Relaxed point defects in ScGaO3 (R3c)

Each is one defect in a periodic cell, named by the atoms that it adds and removes. Nearby atoms may have rearranged, and its site needn't be the most stable one. Unless it was free, the lattice is the bulk crystal's, which may come from another functional.

One interstitial Ga atom (Ga17O48Sc16, charge +1), loosely relaxed in r2SCAN:
81
Lattice="-5.1689 -8.9528 0 -10.3378 0 0 -5.1689 -2.9843 -9.161" pbc="T T T"
Ga -18.083 -7.498 -9.126
Ga -15.479 -2.991 -9.129
Ga -10.341 -2.987 -9.126
Ga -12.912 -7.477 -8.981
O -8.499 -5.867 -8.424
O -6.171 -4.459 -8.421
O -8.555 -3.149 -8.42
O -16.157 -10.371 -8.19
O -10.978 -10.395 -8.204
O -8.783 -8.842 -8.187
O -16.404 -7.693 -8.202
O -13.555 -5.882 -8.15
O -11.351 -4.344 -8.2
O -13.797 -3.219 -8.187
O -13.97 -8.836 -8.15
O -11.207 -7.715 -8.149
Sc -18.08 -10.463 -7.454
Sc -12.89 -10.452 -7.459
Sc -15.496 -6.007 -7.458
Sc -10.343 -5.971 -7.458
Ga -7.74 -4.491 -7.357
Ga -15.492 -8.982 -6.788
Ga -10.317 -8.957 -6.786
Ga -12.927 -4.487 -6.784
O -6.859 -5.857 -6.112
O -9.369 -4.574 -6.107
O -7.007 -3.033 -6.096
O -14.425 -10.369 -5.911
O -9.282 -10.319 -5.905
O -17.188 -9.202 -5.908
O -12.03 -9.215 -5.909
O -14.857 -7.369 -5.907
O -9.65 -7.335 -5.909
O -11.848 -5.846 -5.908
O -14.663 -4.723 -5.908
O -12.266 -2.909 -5.905
Sc -12.911 -7.48 -5.188
Sc -7.739 -7.528 -5.132
Sc -10.371 -2.976 -5.129
Sc -5.115 -2.977 -5.126
Ga -7.75 -4.499 -4.96
Ga -12.96 -10.392 -4.46
Ga -10.371 -6.071 -4.454
Ga -15.401 -5.98 -4.45
Ga -2.576 -1.51 -4.521
O -6.2 -7.3 -3.669
O -10.943 -4.429 -3.667
O -6.086 -1.757 -3.662
O -8.413 -8.912 -3.619
O -13.613 -8.817 -3.65
O -11.404 -7.424 -3.648
O -13.713 -6.203 -3.645
O -3.579 -2.866 -3.616
O -11.235 -1.703 -3.618
O -8.708 -6.324 -3.528
O -5.672 -4.416 -3.521
O -8.843 -2.749 -3.53
Sc -10.346 -9.005 -2.887
Sc -15.511 -8.938 -2.889
Sc -12.87 -4.496 -2.886
Sc -7.739 -4.496 -2.584
Ga -12.909 -7.477 -2.228
Ga -7.802 -7.476 -2.204
Ga -5.127 -3.053 -2.198
Ga -10.294 -2.95 -2.202
O -11.896 -8.863 -1.353
O -6.694 -8.807 -1.402
O -14.618 -7.662 -1.355
O -12.214 -5.905 -1.353
O -12.001 -3.242 -1.401
O -4.525 -1.426 -1.399
O -9.514 -7.707 -1.34
O -4.071 -4.422 -1.337
O -9.636 -1.35 -1.342
O -7.101 -5.953 -1.228
O -9.324 -4.314 -1.227
O -6.794 -3.208 -1.227
Sc -2.57 -1.509 -0.886
Sc -10.335 -5.982 -0.552
Sc -5.153 -5.996 -0.551
Sc -7.732 -1.499 -0.55

One interstitial Ga atom (Ga17O48Sc16, charge +2, atomic moments summing to 0.9 μB), loosely relaxed in r2SCAN:
81
Lattice="-5.1689 -8.9528 0 -10.3378 0 0 -5.1689 -2.9843 -9.161" pbc="T T T"
Ga -18.087 -7.49 -9.136
Ga -15.483 -3 -9.135
Ga -10.332 -2.989 -9.134
Ga -12.911 -7.48 -8.924
O -8.491 -5.872 -8.387
O -6.177 -4.452 -8.385
O -8.563 -3.159 -8.382
O -16.151 -10.376 -8.199
O -10.981 -10.412 -8.181
O -8.784 -8.833 -8.198
O -16.418 -7.683 -8.18
O -11.336 -4.338 -8.181
O -13.802 -3.223 -8.196
O -13.973 -8.841 -8.144
O -11.203 -7.716 -8.142
O -13.558 -5.879 -8.145
Sc -18.081 -10.461 -7.466
Sc -12.897 -10.452 -7.454
Sc -15.489 -6.003 -7.457
Sc -10.345 -5.98 -7.456
Ga -7.742 -4.498 -7.304
Ga -15.486 -8.985 -6.786
Ga -10.321 -8.953 -6.785
Ga -12.927 -4.491 -6.785
O -6.85 -5.814 -6.012
O -9.331 -4.605 -6.011
O -7.044 -3.057 -6.008
O -14.424 -10.365 -5.909
O -9.267 -10.294 -5.907
O -17.173 -9.224 -5.908
O -12.029 -9.218 -5.906
O -14.859 -7.371 -5.906
O -9.654 -7.341 -5.91
O -11.846 -5.842 -5.905
O -14.654 -4.724 -5.912
O -12.292 -2.909 -5.907
Sc -7.736 -7.552 -5.175
Sc -12.91 -7.479 -5.17
Sc -10.392 -2.969 -5.175
Sc -5.095 -2.96 -5.178
Ga -7.742 -4.493 -4.883
Ga -12.935 -10.399 -4.479
Ga -15.424 -5.997 -4.481
Ga -10.371 -6.044 -4.479
Ga -2.573 -1.51 -4.514
O -6.208 -7.323 -3.665
O -8.618 -6.173 -3.663
O -10.959 -4.41 -3.666
O -5.848 -4.414 -3.668
O -8.759 -2.895 -3.665
O -6.058 -1.75 -3.664
O -8.407 -8.879 -3.628
O -13.591 -8.842 -3.639
O -11.393 -7.387 -3.639
O -13.751 -6.209 -3.638
O -3.612 -2.878 -3.629
O -11.207 -1.726 -3.625
Sc -10.346 -8.981 -2.888
Sc -15.495 -8.946 -2.889
Sc -12.889 -4.505 -2.889
Sc -7.741 -4.491 -2.474
Ga -12.912 -7.477 -2.217
Ga -7.756 -7.479 -2.232
Ga -10.322 -2.986 -2.232
Ga -5.143 -3.009 -2.235
O -6.68 -8.831 -1.398
O -9.479 -7.66 -1.389
O -4.13 -4.414 -1.389
O -12.032 -3.243 -1.401
O -9.617 -1.402 -1.388
O -4.513 -1.4 -1.399
O -11.878 -8.85 -1.345
O -14.618 -7.683 -1.345
O -12.238 -5.895 -1.345
O -7.091 -5.971 -1.214
O -9.351 -4.316 -1.215
O -6.781 -3.185 -1.218
Sc -2.572 -1.508 -0.846
Sc -10.351 -5.989 -0.543
Sc -5.142 -6.004 -0.543
Sc -7.731 -1.487 -0.544

O in place of one Sc atom (Ga16O49Sc15, charge +1, atomic moments summing to 1.7 μB), loosely relaxed in r2SCAN:
80
Lattice="-5.1689 -8.9528 0 -10.3378 0 0 -5.1689 -2.9843 -9.161" pbc="T T T"
Ga -7.798 -7.513 -9.096
Ga -10.269 -3.009 -9.124
Ga -5.168 -2.975 -9.095
O -11.082 -10.324 -8.274
O -11.219 -7.622 -8.268
O -16.082 -10.378 -8.196
O -13.984 -8.749 -8.237
O -16.441 -7.744 -8.182
O -8.403 -5.907 -8.218
O -13.582 -5.845 -8.233
O -6.175 -4.381 -8.219
O -11.356 -4.319 -8.2
O -13.808 -3.185 -8.183
O -8.56 -3.216 -8.171
O -8.853 -8.911 -8.137
Sc -17.979 -10.466 -7.542
Sc -12.987 -10.351 -7.542
Sc -15.512 -6.042 -7.526
Sc -10.322 -5.937 -7.466
Ga -10.491 -8.849 -6.945
Ga -7.712 -4.56 -6.904
Ga -12.868 -4.437 -6.869
Ga -15.516 -8.969 -6.785
O -12.114 -9.091 -5.967
O -9.688 -7.405 -5.951
O -6.818 -2.776 -5.968
O -9.873 -10.679 -5.944
O -14.412 -10.346 -5.939
O -17.281 -9.237 -5.936
O -14.86 -7.366 -5.921
O -11.849 -5.81 -5.935
O -6.688 -5.836 -5.931
O -14.5 -4.926 -5.911
O -9.382 -4.682 -5.941
O -5.402 -2.858 -5.858
O -12.302 -2.848 -5.918
Sc -7.763 -7.487 -5.182
Sc -10.297 -3.003 -5.173
Sc -12.944 -7.389 -5.137
Ga -12.867 -10.354 -4.451
Ga -10.33 -5.973 -4.515
Ga -5.233 -5.907 -4.46
Ga -12.848 -1.592 -4.409
O -8.457 -8.934 -3.738
O -8.724 -2.858 -3.726
O -13.601 -8.806 -3.628
O -6.237 -7.364 -3.647
O -11.389 -7.311 -3.623
O -13.833 -6.169 -3.607
O -8.633 -6.226 -3.648
O -10.974 -4.372 -3.649
O -11.127 -1.715 -3.634
O -5.861 -4.437 -3.524
O -3.521 -2.855 -3.507
O -6.11 -1.593 -3.499
Sc -15.496 -8.935 -2.856
Sc -10.326 -8.924 -2.858
Sc -7.747 -4.477 -2.897
Sc -12.91 -4.475 -2.844
Ga -5.166 -2.964 -2.434
Ga -12.93 -7.452 -2.215
Ga -7.738 -7.46 -2.238
Ga -10.316 -2.974 -2.234
O -6.727 -8.865 -1.375
O -9.304 -4.344 -1.357
O -6.869 -3.193 -1.359
O -9.631 -1.39 -1.359
O -11.88 -8.767 -1.285
O -14.644 -7.67 -1.328
O -9.417 -7.669 -1.322
O -12.272 -5.897 -1.283
O -7.112 -5.886 -1.34
O -4.103 -4.341 -1.31
O -11.978 -3.222 -1.311
O -4.499 -1.386 -1.322
Sc -5.189 -5.935 -0.665
Sc -10.33 -5.96 -0.599
Sc -7.709 -1.484 -0.63
Sc -2.581 -1.543 -0.64
Ga -7.752 -4.42 0

O in place of one Sc atom (Ga16O49Sc15, charge -1), loosely relaxed in r2SCAN:
80
Lattice="-5.1689 -8.9528 0 -10.3378 0 0 -5.1689 -2.9843 -9.161" pbc="T T T"
Ga -10.318 -2.996 -9.156
Ga -7.782 -7.483 -9.104
Ga -12.94 -7.42 -9.093
Ga -5.159 -2.962 -9.093
O -16.13 -10.35 -8.265
O -11.353 -4.373 -8.251
O -13.739 -3.156 -8.303
O -11.051 -10.337 -8.241
O -8.823 -8.889 -8.204
O -13.979 -8.764 -8.186
O -16.402 -7.657 -8.191
O -11.234 -7.678 -8.228
O -8.398 -5.893 -8.187
O -13.612 -5.813 -8.203
O -6.217 -4.323 -8.215
O -8.648 -3.206 -8.246
Sc -18 -10.457 -7.529
Sc -10.321 -5.999 -7.463
Sc -15.535 -5.92 -7.489
Sc -12.99 -10.456 -7.415
Ga -10.39 -9 -6.901
Ga -12.811 -4.408 -6.894
Ga -15.547 -8.849 -6.812
Ga -7.75 -4.451 -6.785
O -9.274 -10.66 -5.967
O -17.297 -9.151 -5.978
O -9.679 -7.462 -5.96
O -11.914 -5.851 -5.958
O -12.123 -2.866 -5.973
O -14.563 -10.168 -5.926
O -12.012 -9.184 -5.916
O -14.838 -7.197 -5.926
O -6.678 -5.794 -5.903
O -9.492 -4.753 -5.927
O -14.535 -4.312 -5.937
O -4.917 -2.973 -5.949
O -7.418 -2.842 -5.908
Sc -12.929 -7.475 -5.162
Sc -7.776 -7.459 -5.172
Sc -10.214 -2.936 -5.17
Ga -10.355 -5.948 -4.526
Ga -5.221 -5.903 -4.461
Ga -12.923 -1.597 -4.498
Ga -7.608 -1.558 -4.507
O -8.441 -8.9 -3.71
O -6.222 -7.373 -3.66
O -11.387 -7.315 -3.651
O -13.806 -6.15 -3.668
O -8.638 -6.191 -3.657
O -11.186 -1.704 -3.652
O -13.564 -8.863 -3.648
O -10.99 -4.364 -3.645
O -8.785 -2.841 -3.581
O -5.851 -4.482 -3.461
O -3.492 -2.852 -3.463
O -6.075 -1.657 -3.477
Sc -15.483 -8.964 -2.893
Sc -10.334 -8.953 -2.892
Sc -12.895 -4.474 -2.852
Sc -7.747 -4.481 -2.844
Ga -5.142 -2.986 -2.428
Ga -7.746 -7.486 -2.251
Ga -12.926 -7.445 -2.24
Ga -10.329 -2.968 -2.235
O -6.721 -8.864 -1.378
O -9.449 -7.659 -1.375
O -14.652 -7.638 -1.383
O -11.883 -8.788 -1.34
O -12.239 -5.887 -1.316
O -7.133 -5.915 -1.327
O -9.306 -4.335 -1.32
O -4.099 -4.344 -1.299
O -11.988 -3.208 -1.293
O -6.864 -3.231 -1.311
O -9.659 -1.376 -1.345
O -4.509 -1.387 -1.341
Sc -7.717 -1.493 -0.661
Sc -10.307 -5.968 -0.587
Sc -5.208 -5.93 -0.644
Sc -2.603 -1.517 -0.604

O in place of one Sc atom (Ga16O49Sc15, charge -3), loosely relaxed in r2SCAN:
80
Lattice="-5.1689 -8.9528 0 -10.3378 0 0 -5.1689 -2.9843 -9.161" pbc="T T T"
Ga -18.062 -7.476 -9.124
Ga -15.473 -2.995 -9.088
Ga -10.318 -2.983 -9.108
O -6.172 -4.449 -8.368
O -8.761 -8.845 -8.263
O -13.557 -5.895 -8.289
O -8.429 -5.887 -8.267
O -8.604 -3.195 -8.261
O -16.139 -10.353 -8.226
O -10.985 -10.357 -8.246
O -13.916 -8.86 -8.246
O -16.352 -7.668 -8.249
O -11.222 -7.715 -8.219
O -11.363 -4.355 -8.234
O -13.762 -3.205 -8.214
Sc -12.887 -10.462 -7.454
Sc -10.365 -5.998 -7.498
Sc -18.083 -10.437 -7.419
Sc -15.43 -5.953 -7.442
Ga -7.755 -4.611 -6.934
Ga -15.465 -8.972 -6.843
Ga -10.296 -9.023 -6.771
Ga -12.925 -4.436 -6.767
O -6.777 -3.122 -6.297
O -17.136 -9.14 -5.968
O -14.781 -7.426 -5.973
O -9.64 -7.367 -5.966
O -11.863 -5.874 -5.969
O -6.705 -5.897 -5.974
O -14.554 -4.836 -5.954
O -9.486 -4.713 -6.013
O -14.421 -10.327 -5.948
O -9.157 -10.236 -5.941
O -12.018 -9.229 -5.895
O -12.169 -2.898 -5.915
Sc -7.704 -7.504 -5.185
Sc -12.92 -7.448 -5.188
O -7.578 -3.165 -5.051
Sc -10.228 -2.963 -5.105
Ga -10.31 -5.976 -4.571
Ga -5.121 -5.815 -4.566
Ga -2.685 -1.555 -4.552
Ga -12.832 -10.369 -4.377
O -11.342 -7.348 -3.677
O -6.162 -7.31 -3.687
O -13.742 -6.179 -3.656
O -8.591 -6.138 -3.687
O -10.977 -4.405 -3.678
O -11.259 -1.666 -3.657
O -13.596 -8.805 -3.627
O -8.4 -8.827 -3.645
O -3.518 -2.827 -3.474
O -5.765 -4.509 -3.418
O -8.912 -2.71 -3.389
O -6.079 -1.595 -3.429
Sc -7.702 -4.384 -2.981
Sc -15.538 -8.94 -2.898
Sc -10.299 -8.922 -2.851
Sc -12.884 -4.458 -2.894
Ga -5.131 -2.973 -2.42
Ga -7.74 -7.411 -2.279
Ga -12.921 -7.43 -2.242
Ga -10.313 -2.948 -2.152
O -6.723 -8.802 -1.387
O -14.632 -7.631 -1.371
O -9.433 -7.634 -1.364
O -12.207 -5.87 -1.373
O -7.085 -5.87 -1.36
O -9.282 -4.377 -1.356
O -11.886 -8.769 -1.318
O -4.064 -4.33 -1.318
O -11.992 -3.208 -1.346
O -6.832 -3.21 -1.35
O -4.502 -1.372 -1.32
O -9.648 -1.318 -1.315
Sc -2.575 -1.487 -0.671
Sc -10.314 -5.963 -0.586
Sc -5.152 -5.919 -0.624
Sc -7.698 -1.5 -0.604
Ga -7.74 -4.489 -0.012

O in place of one Sc atom (Ga16O49Sc15, charge -5), loosely relaxed in r2SCAN:
80
Lattice="-5.1689 -8.9528 0 -10.3378 0 0 -5.1689 -2.9843 -9.161" pbc="T T T"
Ga -7.766 -7.439 -9.15
O -13.738 -3.314 -8.367
O -16.19 -10.38 -8.268
O -11.281 -10.151 -8.325
O -13.995 -8.802 -8.267
O -8.76 -8.826 -8.257
O -16.418 -7.709 -8.25
O -11.238 -7.583 -8.327
O -13.647 -5.91 -8.323
O -8.389 -5.838 -8.292
O -11.408 -4.356 -8.252
O -8.66 -3.194 -8.303
Ga -5.212 -2.819 -8.191
O -6.23 -4.373 -8.104
Sc -10.33 -5.976 -7.581
Sc -18.129 -10.494 -7.495
Sc -13.06 -10.448 -7.427
Sc -15.496 -6.016 -7.44
Ga -15.616 -8.965 -6.851
Ga -12.976 -4.5 -6.839
Ga -7.747 -4.51 -6.756
O -9.608 -10.835 -6.689
Ga -10.279 -9.092 -6.514
O -9.667 -7.235 -6.087
O -14.594 -10.3 -5.994
O -17.299 -9.227 -5.958
O -14.884 -7.45 -5.977
O -11.918 -5.893 -6.006
O -14.628 -4.863 -6.011
O -9.518 -4.665 -6
O -7.246 -2.854 -6.005
O -12.09 -9.17 -5.917
O -6.799 -5.952 -5.904
O -12.306 -2.906 -5.94
Sc -12.999 -7.487 -5.189
Sc -10.357 -2.959 -5.211
Sc -7.841 -7.618 -4.995
O -9.312 -9.256 -4.851
Ga -10.379 -5.988 -4.647
Ga -5.203 -5.873 -4.579
Ga -7.623 -1.604 -4.538
Ga -2.654 -1.535 -4.432
O -8.778 -2.976 -3.759
O -13.607 -8.908 -3.686
O -11.368 -7.383 -3.707
O -8.721 -6.267 -3.679
O -13.775 -6.164 -3.73
O -11.048 -4.415 -3.718
O -11.173 -1.742 -3.682
O -6.162 -7.347 -3.638
O -5.882 -4.473 -3.552
O -3.568 -2.879 -3.54
O -6.147 -1.651 -3.431
O -8.003 -9.067 -3.011
Sc -10.164 -9.003 -2.963
Sc -7.765 -4.573 -2.941
Sc -12.946 -4.487 -2.896
Sc -15.469 -8.96 -2.699
Ga -5.202 -3.01 -2.443
Ga -12.856 -7.467 -2.314
Ga -10.323 -3.041 -2.332
Ga -7.602 -7.543 -2.011
O -9.55 -1.547 -1.532
O -11.841 -8.794 -1.375
O -14.513 -7.547 -1.442
O -12.197 -5.859 -1.417
O -7.086 -5.878 -1.375
O -9.336 -4.436 -1.44
O -4.121 -4.356 -1.373
O -6.92 -3.26 -1.415
O -12.004 -3.176 -1.358
O -9.42 -7.667 -1.334
O -4.533 -1.454 -1.324
O -6.474 -8.801 -1.072
Sc -7.745 -1.51 -0.724
Sc -2.553 -1.412 -0.673
Sc -10.336 -6 -0.609
Sc -5.139 -5.973 -0.562
Ga -7.754 -4.474 -0.007
Ga -5.191 -0.038 -0.019

O in place of one Sc atom (Ga16O49Sc15, charge +2, atomic moments summing to 2.6 μB), loosely relaxed in r2SCAN:
80
Lattice="-5.1689 -8.9528 0 -10.3378 0 0 -5.1689 -2.9843 -9.161" pbc="T T T"
Ga -7.773 -7.501 -9.098
Ga -12.9 -7.374 -9.148
Ga -10.267 -2.997 -9.111
Ga -5.175 -2.968 -9.093
O -11.087 -10.311 -8.28
O -13.939 -8.747 -8.282
O -11.209 -7.61 -8.287
O -16.065 -10.363 -8.193
O -16.413 -7.735 -8.182
O -8.409 -5.911 -8.219
O -13.576 -5.832 -8.231
O -6.178 -4.377 -8.215
O -11.363 -4.306 -8.196
O -13.822 -3.181 -8.183
O -8.564 -3.215 -8.161
O -8.843 -8.9 -8.14
Sc -17.971 -10.466 -7.555
Sc -12.993 -10.353 -7.532
Sc -15.498 -6.022 -7.535
Sc -10.33 -5.925 -7.463
Ga -10.49 -8.843 -6.949
Ga -7.719 -4.573 -6.9
Ga -12.881 -4.43 -6.855
Ga -15.528 -8.962 -6.779
O -9.876 -10.692 -5.957
O -17.288 -9.235 -5.955
O -12.097 -9.106 -5.956
O -9.704 -7.401 -5.954
O -6.806 -2.793 -5.957
O -14.418 -10.329 -5.945
O -14.846 -7.373 -5.923
O -11.855 -5.803 -5.927
O -6.681 -5.835 -5.915
O -14.504 -4.934 -5.909
O -9.382 -4.68 -5.936
O -12.314 -2.839 -5.913
O -5.384 -2.881 -5.831
Sc -7.783 -7.503 -5.199
Sc -10.304 -2.987 -5.184
Sc -12.915 -7.4 -5.135
Ga -10.334 -5.966 -4.52
Ga -5.206 -6.032 -4.521
Ga -12.844 -10.347 -4.448
Ga -12.873 -1.603 -4.404
O -8.722 -2.838 -3.752
O -8.466 -8.939 -3.745
O -6.237 -7.414 -3.679
O -8.637 -6.228 -3.656
O -13.584 -8.81 -3.622
O -11.39 -7.296 -3.616
O -13.838 -6.184 -3.611
O -10.968 -4.364 -3.643
O -11.15 -1.723 -3.628
O -5.848 -4.541 -3.46
O -3.562 -2.866 -3.505
O -6.096 -1.614 -3.478
Sc -15.482 -8.954 -2.855
Sc -10.336 -8.911 -2.854
Sc -12.921 -4.49 -2.857
Sc -7.868 -4.46 -2.888
Ga -7.727 -7.478 -2.269
Ga -5.156 -2.909 -2.332
Ga -12.927 -7.452 -2.209
Ga -10.358 -2.966 -2.226
O -6.721 -8.86 -1.377
O -7.044 -5.856 -1.448
O -9.311 -4.338 -1.365
O -6.892 -3.181 -1.378
O -11.865 -8.748 -1.269
O -14.636 -7.682 -1.33
O -9.39 -7.655 -1.326
O -12.287 -5.887 -1.279
O -4.135 -4.333 -1.339
O -12.011 -3.23 -1.302
O -9.647 -1.402 -1.35
O -4.491 -1.367 -1.302
Sc -10.326 -5.966 -0.599
Sc -5.152 -5.947 -0.649
Sc -7.721 -1.459 -0.623
Sc -2.569 -1.522 -0.62

O in place of one Sc atom (Ga16O49Sc15, charge -2, atomic moments summing to 0.9 μB), loosely relaxed in r2SCAN:
80
Lattice="-5.1689 -8.9528 0 -10.3378 0 0 -5.1689 -2.9843 -9.161" pbc="T T T"
Ga -12.925 -7.458 -9.128
Ga -7.756 -7.47 -9.105
Ga -10.329 -2.993 -9.137
Ga -5.182 -2.966 -9.071
O -11.038 -10.302 -8.268
O -11.201 -7.645 -8.259
O -13.587 -5.882 -8.259
O -8.642 -3.198 -8.254
O -16.179 -10.36 -8.247
O -8.8 -8.869 -8.239
O -13.961 -8.825 -8.237
O -16.399 -7.691 -8.201
O -8.404 -5.882 -8.213
O -11.384 -4.338 -8.205
O -6.217 -4.343 -8.215
O -13.798 -3.192 -8.224
Sc -18.053 -10.464 -7.506
Sc -10.319 -5.939 -7.473
Sc -12.952 -10.466 -7.425
Sc -15.479 -5.949 -7.424
Ga -10.408 -8.892 -6.925
Ga -15.555 -8.947 -6.828
Ga -12.934 -4.474 -6.771
Ga -7.718 -4.442 -6.781
O -14.557 -10.293 -5.968
O -17.299 -9.189 -5.954
O -12.042 -9.139 -5.954
O -9.641 -7.397 -5.968
O -9.34 -10.282 -5.896
O -14.873 -7.427 -5.931
O -11.855 -5.881 -5.947
O -6.718 -5.825 -5.913
O -14.546 -4.886 -5.937
O -9.473 -4.705 -5.94
O -12.26 -2.872 -5.921
O -7.302 -2.84 -5.916
O -4.894 -2.526 -5.912
Sc -12.973 -7.464 -5.17
Sc -7.73 -7.452 -5.16
Sc -10.294 -2.966 -5.166
Ga -10.345 -5.973 -4.544
Ga -5.149 -5.82 -4.54
Ga -7.625 -1.564 -4.529
Ga -2.587 -1.547 -4.465
O -13.571 -8.889 -3.664
O -11.374 -7.343 -3.657
O -6.192 -7.328 -3.652
O -8.636 -6.182 -3.66
O -11.009 -4.383 -3.66
O -8.416 -8.86 -3.65
O -13.786 -6.197 -3.617
O -8.798 -2.864 -3.623
O -11.182 -1.691 -3.644
O -5.834 -4.464 -3.466
O -3.495 -2.822 -3.463
O -6.084 -1.635 -3.491
Sc -15.476 -8.934 -2.894
Sc -10.338 -8.949 -2.872
Sc -12.907 -4.471 -2.855
Sc -7.732 -4.477 -2.878
Ga -5.153 -2.97 -2.44
Ga -12.913 -7.453 -2.249
Ga -7.745 -7.475 -2.245
Ga -10.313 -2.967 -2.238
O -6.716 -8.854 -1.367
O -14.629 -7.659 -1.365
O -9.456 -7.653 -1.361
O -9.302 -4.359 -1.363
O -9.647 -1.379 -1.352
O -11.894 -8.796 -1.322
O -12.231 -5.885 -1.339
O -7.111 -5.898 -1.339
O -4.09 -4.329 -1.319
O -11.982 -3.205 -1.312
O -6.864 -3.213 -1.342
O -4.518 -1.386 -1.326
Sc -5.171 -5.931 -0.67
Sc -10.317 -5.956 -0.586
Sc -7.725 -1.51 -0.605
Sc -2.601 -1.519 -0.599

O in place of one Sc atom (Ga16O49Sc15, charge -4, atomic moments summing to 0.9 μB), loosely relaxed in r2SCAN:
80
Lattice="-5.1689 -8.9528 0 -10.3378 0 0 -5.1689 -2.9843 -9.161" pbc="T T T"
O -16.138 -10.392 -8.256
O -13.977 -8.808 -8.28
O -16.46 -7.742 -8.272
O -11.231 -7.695 -8.266
O -13.646 -5.919 -8.292
O -8.428 -5.861 -8.309
O -11.426 -4.353 -8.266
O -8.641 -3.191 -8.281
O -8.774 -8.878 -8.241
O -13.843 -3.292 -8.186
O -11.007 -10.367 -8.1
O -6.239 -4.394 -8.132
Sc -18.071 -10.531 -7.591
Sc -10.365 -5.981 -7.625
Sc -12.948 -10.428 -7.529
Sc -15.554 -6.064 -7.54
Ga -5.218 -3.06 -7.117
Ga -15.551 -8.997 -6.851
Ga -12.95 -4.521 -6.849
Ga -7.788 -4.539 -6.83
Ga -10.257 -8.994 -6.648
O -9.342 -10.675 -6.234
O -9.644 -7.204 -6.136
O -14.749 -4.662 -6.111
O -6.991 -2.91 -6.099
O -14.451 -10.334 -6.021
O -17.271 -9.258 -5.987
O -14.876 -7.401 -6.031
O -11.927 -5.905 -6.023
O -6.79 -5.94 -5.957
O -9.51 -4.662 -6.014
O -12.246 -2.956 -5.977
O -12.033 -9.175 -5.933
Sc -12.998 -7.503 -5.208
Sc -10.341 -2.94 -5.215
Sc -7.769 -7.583 -5.083
O -9.309 -8.956 -4.679
Ga -10.358 -5.994 -4.646
Ga -5.233 -5.832 -4.604
Ga -7.602 -1.566 -4.578
Ga -2.769 -1.631 -4.638
O -13.803 -6.106 -3.833
O -8.727 -2.957 -3.821
O -13.612 -8.895 -3.724
O -11.396 -7.356 -3.702
O -6.172 -7.319 -3.701
O -8.664 -6.252 -3.664
O -11.032 -4.426 -3.722
O -11.196 -1.761 -3.724
O -5.91 -4.449 -3.561
O -3.592 -2.899 -3.559
O -6.128 -1.664 -3.463
O -8.027 -9.111 -3.151
Sc -10.256 -9.005 -2.903
Sc -12.965 -4.491 -2.903
Sc -7.762 -4.493 -2.905
Sc -15.524 -8.96 -2.739
Ga -10.375 -3.042 -2.361
Ga -5.201 -3.019 -2.399
Ga -12.861 -7.475 -2.349
Ga -7.73 -7.418 -2.189
O -14.516 -7.583 -1.529
O -9.631 -1.543 -1.547
O -9.473 -7.656 -1.374
O -12.227 -5.883 -1.422
O -9.354 -4.411 -1.439
O -4.171 -4.438 -1.363
O -12.039 -3.194 -1.361
O -6.935 -3.196 -1.363
O -11.898 -8.806 -1.333
O -6.675 -8.688 -1.272
O -7.087 -5.873 -1.328
O -4.495 -1.446 -1.316
Sc -10.356 -5.981 -0.623
Sc -7.884 -1.448 -0.637
Sc -2.478 -1.391 -0.643
Sc -5.167 -6.178 -0.526
Ga -7.723 -4.463 -0.008
Ga -2.663 -4.48 -0.022
Ga -5.172 -0.066 -0.018

O in place of one Ga atom (Ga15O49Sc16, charge +1), loosely relaxed in r2SCAN:
80
Lattice="-5.1689 -8.9528 0 -10.3378 0 0 -5.1689 -2.9843 -9.161" pbc="T T T"
Ga -18.072 -7.452 -9.135
Ga -12.902 -7.472 -9.111
Ga -10.379 -2.986 -9.115
O -10.261 -11.754 -8.745
O -14.14 -3.005 -8.275
O -10.849 -10.591 -8.216
O -16.174 -10.345 -8.218
O -8.802 -8.85 -8.229
O -13.948 -8.823 -8.219
O -11.188 -7.756 -8.213
O -16.39 -7.677 -8.218
O -8.417 -5.884 -8.24
O -13.584 -5.848 -8.214
O -6.33 -4.437 -8.17
O -11.501 -4.308 -8.203
O -8.677 -3.198 -8.22
Sc -15.502 -5.979 -7.463
Sc -10.34 -5.948 -7.505
Sc -12.982 -10.472 -7.449
Sc -18.036 -10.37 -7.401
Ga -15.49 -8.931 -6.823
Ga -7.791 -4.482 -6.774
Ga -10.254 -8.85 -6.724
Ga -12.857 -4.597 -6.71
O -14.448 -10.318 -5.965
O -11.986 -9.203 -6.008
O -14.832 -7.349 -5.956
O -9.602 -7.288 -5.95
O -9.504 -4.676 -5.973
O -14.614 -4.642 -6.002
O -12.301 -2.919 -5.984
O -7.072 -2.885 -5.966
O -9.293 -10.303 -5.934
O -17.198 -9.165 -5.945
O -11.84 -5.947 -5.941
O -6.698 -5.825 -5.915
Sc -12.933 -7.542 -5.175
Sc -10.36 -2.96 -5.184
Sc -5.167 -2.974 -5.155
Sc -7.698 -7.446 -5.145
Ga -10.323 -5.976 -4.531
Ga -5.159 -5.987 -4.512
Ga -7.76 -1.521 -4.51
Ga -2.592 -1.471 -4.486
O -13.589 -8.882 -3.683
O -8.487 -8.842 -3.703
O -11.363 -7.37 -3.665
O -6.203 -7.342 -3.659
O -13.747 -6.132 -3.744
O -11.023 -4.394 -3.684
O -8.776 -2.94 -3.727
O -11.218 -1.711 -3.688
O -8.622 -6.165 -3.642
O -5.812 -4.387 -3.645
O -3.63 -2.846 -3.642
O -6.058 -1.718 -3.635
Sc -10.346 -8.971 -2.853
Sc -12.918 -4.455 -2.882
Sc -7.729 -4.482 -2.87
Sc -15.519 -8.965 -2.706
Ga -12.87 -7.442 -2.289
Ga -7.799 -7.433 -2.26
Ga -10.337 -3.036 -2.284
Ga -5.163 -2.976 -2.229
O -6.848 -8.826 -1.471
O -14.579 -7.52 -1.539
O -9.615 -1.514 -1.476
O -9.507 -7.663 -1.368
O -12.23 -5.852 -1.379
O -9.281 -4.381 -1.36
O -4.129 -4.353 -1.354
O -12.04 -3.189 -1.364
O -11.937 -8.837 -1.318
O -7.069 -5.894 -1.323
O -6.865 -3.2 -1.335
O -4.524 -1.402 -1.323
Sc -5.119 -5.977 -0.652
Sc -10.335 -5.965 -0.59
Sc -7.832 -1.53 -0.645
Sc -2.539 -1.431 -0.614
